Relaxed surfaces of Y4BeI5 (C2/m)

Miller indices refer to the conventional cell with roughly a = 18.8 Å, b = 4.0 Å, c = 8.7 Å, beta = 103.0°. A slab's termination, or an adsorbate's site, needn't be the most stable one. Unless it was free, the lattice is the bulk crystal's, which may come from another functional.

A (100) slab (2 Be, 10 I and 8 Y atoms), relaxed in r2SCAN+rVV10:
20
Lattice="4.0503 0 0 0 8.711 0 0 0 30.9075" pbc="T T F"
I 0 0.098 7.614
I 0 4.353 7.62
Y 2.025 6.58 8.283
I 2.025 2.242 10.804
Y 0 4.748 10.849
Be 2.025 6.58 10.884
Y 0 8.428 10.85
Y 2.025 6.628 13.522
I 0 0.202 13.953
I 0 4.302 14.06
I 2.025 6.747 16.848
I 2.025 2.135 16.954
Y 0 4.421 17.386
Be 0 4.469 20.023
I 0 0.095 20.104
Y 2.025 2.621 20.057
Y 2.025 6.3 20.058
Y 0 4.469 22.625
I 2.025 2.24 23.293
I 2.025 6.695 23.287

A (001) slab (4 Be, 20 I and 16 Y atoms), relaxed in r2SCAN+rVV10:
40
Lattice="8.1006 0 0 2.0252 9.4338 0 0 0 32.2745" pbc="T T F"
I 8.1 0.882 7.796
I 2.022 4.438 8.902
I 6.079 4.439 8.903
Y 1.92 1.546 10.133
Y 6.181 1.543 10.133
I 8.104 7.745 10.407
I 4.047 7.752 10.403
Y 4.05 4.518 11.216
Y 8.102 4.523 11.261
Be 4.051 1.946 11.855
Be 8.1 1.974 11.947
Y 6.074 8.818 12.517
Y 2.027 8.834 12.559
I 2.036 5.595 13.377
I 6.065 5.589 13.38
Y 2.043 2.377 13.69
Y 6.057 2.375 13.692
I 4.062 8.896 14.861
I 8.089 8.893 14.858
I 4.051 2.946 16.141
I 8.1 2.939 16.134
I 2.014 6.423 17.414
I 6.087 6.426 17.416
Y 2.007 3.508 18.584
Y 6.094 3.51 18.583
I 2.015 0.29 18.897
I 6.086 0.296 18.895
Y 4.049 6.485 19.715
Y 8.102 6.501 19.757
Be 4.051 3.911 20.328
Be 8.1 3.939 20.42
Y 4.049 1.362 21.014
Y 8.101 1.367 21.058
I 2.028 7.567 21.872
I 6.072 7.574 21.867
Y 2.13 4.339 22.141
Y 5.97 4.342 22.141
I 2.028 1.447 23.372
I 6.072 1.446 23.371
I 4.05 5.003 24.479

A (31-2) slab (4 Be, 20 I and 16 Y atoms), relaxed in r2SCAN+rVV10:
40
Lattice="11.2208 0 0 -5.1855 10.2507 0 0 0 25.8743" pbc="T T F"
I 6.554 6.507 7.035
I 3.814 1.065 7.47
Y -3.304 9.008 7.981
I 2.908 5.124 8.67
Y 4.52 7.962 8.837
Be 5.82 10.204 8.838
Y 1.387 2.291 9.116
I 1.739 9.238 9.319
I -1.114 4.099 9.476
Y 8.961 1.267 9.703
I 6.274 2.991 10.363
I -2.03 7.948 10.499
Y 4.273 0.595 10.64
Y -4.507 9.89 11.25
Be 2.197 1.921 11.605
I 5.193 6.991 11.618
Y 3.56 4.209 11.684
Y 0.021 3.203 12.368
I 1.161 6.076 12.513
I 9.233 0.801 12.707
I 8.567 4.928 13.168
I 0.233 9.904 13.361
Y 6.558 2.526 13.506
Y 3.019 1.519 14.19
Be 4.383 3.808 14.27
I -3.8 8.989 14.256
Y 5.901 6.089 14.624
Y 2.306 5.134 15.234
I 3.424 8.031 15.375
I 0.305 2.738 15.512
Y 8.839 4.461 16.171
I 7.693 1.63 16.398
I -0.345 6.741 16.555
Y 5.192 3.437 16.758
Be 6.794 5.776 17.037
Y -3.127 8.017 17.037
I 3.671 0.605 17.204
Y 4.697 6.972 17.893
I 2.765 4.664 18.404
I 6.06 9.472 18.839

A (11-2) slab (4 Be, 20 I and 16 Y atoms), relaxed in r2SCAN+rVV10:
40
Lattice="9.6487 0 0 3.6182 11.3318 0 0 0 24.6591" pbc="T T F"
I 5.394 7.578 7.111
I 9.293 9.383 7.404
I 3.908 1.789 7.654
I 7.612 3.731 7.661
I 1.782 5.58 7.804
Y 12.354 8.729 7.944
Y 6.047 10.398 7.947
Be 13.183 11.199 7.922
Y 7.111 0.726 7.967
Y 10.453 2.534 8.279
Y 0.012 0.018 10.522
I 4.831 4.519 10.733
I 8.457 6.478 10.73
Y 7.974 3.43 10.829
I 6.47 0.667 10.948
Y 3.328 1.765 10.87
Be 0.842 2.628 10.915
I 2.671 8.23 10.927
I 6.516 10.018 10.899
Y 1.658 5.167 10.993
Y 0.892 2.705 13.666
Be 1.708 5.244 13.744
I 5.729 7.205 13.711
I 13.146 10.974 13.732
Y 4.225 4.442 13.83
Y 8.871 6.107 13.789
I 9.301 9.186 13.76
I 3.742 1.393 13.929
I 7.368 3.352 13.926
Y 2.538 7.854 14.137
Y 1.746 5.337 16.38
Y 5.088 7.146 16.692
Be 2.634 8.005 16.737
Y 9.77 8.805 16.712
Y 3.464 10.475 16.716
I 0.768 2.292 16.855
I 4.587 4.141 16.998
I 8.291 6.083 17.005
I 6.524 9.82 17.255
I 6.805 0.293 17.548

A (20-1) slab (2 Be, 10 I and 8 Y atoms), relaxed in r2SCAN+rVV10 with the first 7 atoms held:
20
Lattice="4.0503 0 0 2.0252 11.3078 0 0 0 29.8137" pbc="T T F"
Y 4.05 2.174 12.87
Y 4.05 10.236 12.861
I 4.05 4.95 14.731
I 2.025 8.771 14.907
I 2.025 1.283 15.083
Y 2.025 4.06 16.944
Y 4.05 7.306 16.953
I 4.05 9.801 7.697
I 4.05 2.307 7.849
Y 2.025 1.076 9.76
Y 2.025 9.147 9.895
I 2.025 3.851 11.278
I 4.05 7.375 11.384
Be 2.025 11.295 11.395
Be 2.025 6.234 18.4
I 4.05 10.144 18.498
I 4.05 2.399 18.644
Y 4.05 5.286 19.789
Y 2.025 8.317 19.923
I 4.05 7.476 22.137

A (311) slab (4 Be, 20 I and 16 Y atoms), relaxed in r2SCAN+rVV10 with the first 20 atoms held:
40
Lattice="9.6066 0 0 0.6351 11.2028 0 0 0 29.9495" pbc="T T F"
Be 1.703 0.704 12.19
I 3.546 7.677 12.649
Y 8.788 0.097 13.06
I 4.662 3.74 13.26
Y 1.744 2.862 13.716
Y 0.591 7.65 13.677
I 6.288 10.857 13.696
I 7.279 6.772 14.133
Y 3.152 10.414 14.333
I 8.395 2.834 14.744
Be 0.631 9.807 15.203
I 1.838 5.577 15.662
Y 7.716 9.2 16.073
I 2.955 1.64 16.273
Y 9.643 0.762 16.729
Y 8.489 5.55 16.69
I 4.58 8.757 16.71
I 5.571 4.672 17.146
Y 1.445 8.315 17.346
I 6.687 0.735 17.757
I 0.547 0.165 7.919
Y 3.134 1.761 8.423
I 5.771 3.4 9.042
I 5.339 10.337 9.14
Y 9.629 2.112 10.421
Y 3.179 4.33 10.632
Y 2.484 10.031 10.577
Be 2.566 1.877 10.852
I 9.236 8.872 10.952
Y 5.033 1.345 11.366
I 0.371 5.011 11.648
Be 8.481 7.651 18.242
Y 5.973 7.173 18.843
I 9.524 3.491 18.854
I 1.759 10.747 19.385
I 2.918 6.561 19.696
Y 8.458 9.782 19.748
Y 9.566 6.292 20.1
I 5.642 9.455 20.845
I 9.41 8.284 22.326

A (311) slab (6 Be, 30 I and 24 Y atoms), relaxed in r2SCAN+rVV10 with the first 20 atoms held:
60
Lattice="9.6066 0 0 0.6351 11.2028 0 0 0 35.9761" pbc="T T F"
Be 0.631 9.807 15.203
I 1.838 5.577 15.662
Y 7.716 9.2 16.073
I 2.955 1.64 16.273
Y 9.643 0.762 16.729
Y 8.489 5.55 16.69
I 4.58 8.757 16.71
I 5.571 4.672 17.146
Y 1.445 8.315 17.346
I 6.687 0.735 17.757
Be 8.53 7.708 18.216
I 9.737 3.478 18.675
Y 6.008 7.101 19.086
I 1.882 10.743 19.286
Y 6.782 3.45 19.703
I 2.873 6.658 19.723
Y 8.57 9.865 19.743
I 3.863 2.572 20.16
Y 9.344 6.215 20.36
I 5.614 9.838 20.771
I 0.369 0.322 7.956
Y 3.002 1.818 8.546
I 5.645 3.441 9.068
I 5.213 10.421 9.218
Y 9.529 2.179 10.522
Y 2.296 10.202 10.586
Y 3.084 4.386 10.698
Be 2.477 1.879 11.03
I 9.093 8.928 10.98
Y 5.014 1.409 11.456
I 9.869 5.068 11.673
I 3.464 7.749 12.188
Be 1.454 0.763 12.393
Y 8.667 0.09 13.148
I 4.764 3.909 13.213
Y 0.605 7.694 13.629
Y 1.738 2.951 13.721
I 6.241 10.744 13.73
I 7.292 6.814 14.111
Y 3.102 10.398 14.366
I 8.404 2.866 14.818
Be 6.814 5.589 21.268
I 8.02 1.351 21.684
Y 4.32 5.015 22.068
I 9.736 8.637 22.344
Y 5.05 1.246 22.67
I 1.138 4.56 22.672
Y 6.82 7.747 22.818
Y 7.645 4.087 23.346
I 2.233 0.34 23.424
I 3.911 7.583 23.888
Be 5.073 3.382 24.228
Y 2.556 2.98 24.833
I 6.762 10.421 24.862
I 7.961 6.485 25.429
I 9.109 2.342 25.692
Y 5.079 5.456 25.813
Y 6.16 2.018 26.085
I 2.251 5.181 26.914
I 6.009 3.938 28.373

A (112) slab (4 Be, 20 I and 16 Y atoms), relaxed in r2SCAN+rVV10:
40
Lattice="9.6487 0 0 0.2178 11.8935 0 0 0 25.8485" pbc="T T F"
I 5.592 2.685 6.899
I 5.223 8.478 7.49
Y 5.699 5.499 7.922
I 8.195 11.428 8.644
I 1.388 2.588 8.747
Y 8.023 2.829 8.769
Be 8.059 5.442 8.845
Y 7.958 8.241 9.124
I 1.474 8.44 9.518
Y 0.852 5.413 9.71
I 4.237 11.402 10.384
I 4.019 5.244 10.47
Y 4.638 8.346 10.642
Y 7.207 5.593 11.275
I 7.062 2.329 11.601
Be 7.084 8.344 11.609
Y 7.113 11 11.634
Y 9.607 8.243 12.402
I 0.582 11.313 12.467
I 0.381 5.183 12.693
I 3.1 2.343 13.156
I 3.116 8.106 13.382
Y 3.739 11.176 13.446
I 6.067 5.197 14.247
Y 6.234 8.419 14.214
Be 6.262 11.075 14.24
Y 5.922 1.933 14.574
Y 8.708 11.073 15.207
I 9.11 2.282 15.378
I 9.11 8.018 15.465
Y 2.628 2.113 16.138
I 2.224 10.979 16.331
Y 5.389 11.178 16.725
Be 5.07 2.084 17.003
Y 5.105 4.697 17.08
I 2.092 4.938 17.102
I 5.152 7.991 17.205
Y 7.43 2.027 17.927
I 8.124 10.942 18.358
I 7.537 4.841 18.949

A (110) slab (3 Be, 15 I and 12 Y atoms), relaxed in r2SCAN+rVV10:
30
Lattice="8.711 0 0 -2.1245 9.4119 0 0 0 28.5013" pbc="T T F"
I 5.212 6.667 7.023
I 6.922 2.839 8.595
Y 4.683 9.123 8.708
Y 6.514 6.118 9.727
I 2.168 8.611 10.221
Be 6.505 8.663 10.386
Y -0.077 1.77 10.995
I 0.173 5.046 11.426
I 4.297 5.038 11.461
Y -0.317 8.14 12.32
Y 4.757 8.123 12.267
I 2.308 1.761 12.9
I 6.39 1.851 13.042
Y 6.552 5.108 13.633
I 2.231 7.669 14.251
Be 6.587 7.669 14.251
Y 0.035 0.818 14.868
I 0.197 4.074 15.459
I 4.279 4.165 15.601
Y -0.295 7.215 16.234
Y 4.779 7.198 16.181
I 2.29 0.887 17.04
I 6.413 0.88 17.075
Y 6.663 4.156 17.506
Be 6.668 6.675 18.115
I 2.294 6.727 18.28
Y -2.052 9.22 18.774
Y -0.221 6.215 19.793
I -0.336 3.087 19.906
I -0.75 8.671 21.478

A (40-1) slab (3 Be, 15 I and 12 Y atoms), relaxed in r2SCAN+rVV10 with the first 19 atoms held:
30
Lattice="4.0503 0 0 2.0252 17.8465 0 0 0 32.1142" pbc="T T F"
I 2.025 0.296 12.136
Y 2.025 5.89 12.517
I 2.025 11.054 13.034
I 4.05 3.733 13.814
Y 4.05 8.866 13.813
Y 2.025 16.447 13.814
I 4.05 14.259 14.594
Y 2.025 1.577 15.11
I 2.025 7.17 15.491
Be 0 0 16.057
I 4.05 10.676 16.623
Y 4.05 16.27 17.004
I 2.025 3.588 17.521
Y 4.05 1.399 18.3
Y 2.025 8.98 18.301
I 2.025 14.113 18.3
I 4.05 6.792 19.08
Y 4.05 11.957 19.597
I 4.05 17.55 19.978
I 2.025 7.838 7.712
Y 4.05 6.161 9.382
I 2.025 3.901 9.928
Y 2.025 8.891 10.742
Be 4.05 7.454 11.615
Be 2.025 10.402 20.522
Y 4.05 8.75 21.58
I 4.05 14.013 22.129
Y 2.025 11.776 22.748
I 2.025 6.857 22.85
I 4.05 10.296 24.508

A (312) slab (5 Be, 25 I and 20 Y atoms), relaxed in r2SCAN+rVV10:
50
Lattice="11.2208 0 0 -2.7368 11.5764 0 0 0 28.8008" pbc="T T F"
I 3.682 3.815 6.976
I 1.661 9.241 7.529
Y 2.742 6.443 8.086
I 6.122 1.126 9.419
Y 5.328 4.34 9.515
Be 4.737 6.886 9.609
Y 3.913 9.561 9.817
I -0.715 11.561 10.047
I 0.612 5.67 10.057
Y 0.479 8.759 10.445
I 8.09 4.656 10.623
I 6.685 10.463 11.031
Y 6.8 7.354 11.101
Y 3.255 6.65 11.731
I 3.831 3.429 11.966
Be 2.47 9.29 11.998
Y 4.485 0.284 12.088
I -0.191 2.376 12.559
I -1.611 7.957 12.622
Y -1.867 11.077 12.908
Y 4.628 9.751 13.435
I 7.133 1.291 13.61
I 5.65 6.843 13.832
Y 1.022 8.978 14.243
Be 2.993 0.002 14.4
I 1.624 5.791 14.4
Y 2.227 2.604 14.558
I 8.82 4.738 14.968
I 7.336 10.29 15.191
Y 9.841 1.83 15.366
Y 5.116 0.505 15.892
I 4.86 3.624 16.179
I 3.439 9.205 16.242
Y -1.236 11.297 16.713
Be 0.778 2.291 16.803
I -0.583 8.153 16.835
Y -0.007 4.931 17.069
Y 7.669 4.228 17.7
I 7.784 1.118 17.77
I 6.379 6.925 18.177
Y 2.769 2.822 18.356
I 2.636 5.911 18.744
I 3.963 0.02 18.754
Y 10.556 2.02 18.984
Be 9.732 4.695 19.192
Y 9.141 7.241 19.286
I 8.347 10.455 19.382
Y 0.506 5.139 20.715
I 1.588 2.34 21.271
I -0.433 7.767 21.825

A (401) slab (3 Be, 15 I and 12 Y atoms), relaxed in r2SCAN+rVV10 with the first 17 atoms held:
30
Lattice="4.0503 0 0 2.0252 21.5997 0 0 0 30.3038" pbc="T T F"
Y 4.05 3.713 12.228
Y 2.025 11.017 12.741
I 4.05 13.355 13.216
I 2.025 5.991 13.299
I 2.025 20.227 13.381
Y 2.025 0.965 13.856
Y 4.05 8.268 14.369
I 4.05 17.034 15.064
I 4.05 2.83 15.24
Be 2.025 9.932 15.152
Y 4.05 11.596 15.935
Y 2.025 18.9 16.448
I 4.05 21.238 16.923
I 2.025 13.874 17.005
I 4.05 6.51 17.088
Y 2.025 8.848 17.563
Y 4.05 16.151 18.075
I 4.05 1.247 7.65
Y 2.025 3.098 9.125
I 4.05 5.405 9.429
Y 4.05 0.536 10.777
I 4.05 9.263 11.233
Be 2.025 2.049 11.478
Be 2.025 17.806 18.847
I 4.05 10.603 19.061
Y 4.05 19.533 19.714
I 0 -0.001 20.676
I 4.05 14.382 20.827
Y 2.025 16.677 21.201
I 4.05 18.356 22.783

A (60-1) slab (4 Be, 20 I and 16 Y atoms), relaxed in r2SCAN+rVV10 with the first 27 atoms held:
40
Lattice="4.0503 0 0 2.0252 25.7079 0 0 0 32.261" pbc="T T F"
Y 4.05 7.149 12.121
Y 2.025 14.553 12.116
I 2.025 4.858 12.506
I 4.05 12.203 13.016
I 2.025 19.548 13.526
I 2.025 0.976 13.879
Y 2.025 9.853 13.916
Y 4.05 17.257 13.911
Be 4.05 8.135 14.573
Y 2.025 6.417 15.23
Y 2.025 24.721 15.235
I 2.025 15.294 15.268
I 4.05 22.431 15.621
I 4.05 4.068 16.131
I 2.025 11.412 16.64
Y 2.025 1.718 17.031
Y 4.05 9.122 17.026
I 4.05 18.549 16.993
Be 0 0 17.688
Y 2.025 16.586 18.35
Y 4.05 23.99 18.345
I 2.025 7.159 18.382
I 4.05 14.296 18.735
I 2.025 21.64 19.245
I 2.025 3.277 19.755
Y 4.05 0.986 20.14
Y 4.05 19.291 20.145
I 2.025 17.032 7.567
Y 4.05 15.271 9.048
I 2.025 12.956 9.269
I 4.05 20.136 9.797
I 2.025 9.004 10.733
Y 2.025 18.051 10.721
Be 4.05 16.242 11.476
Be 2.025 17.594 20.761
Y 4.05 16.029 21.371
I 4.05 24.838 21.534
I 4.05 20.807 23.034
Y 2.025 18.484 23.183
I 4.05 16.544 24.538
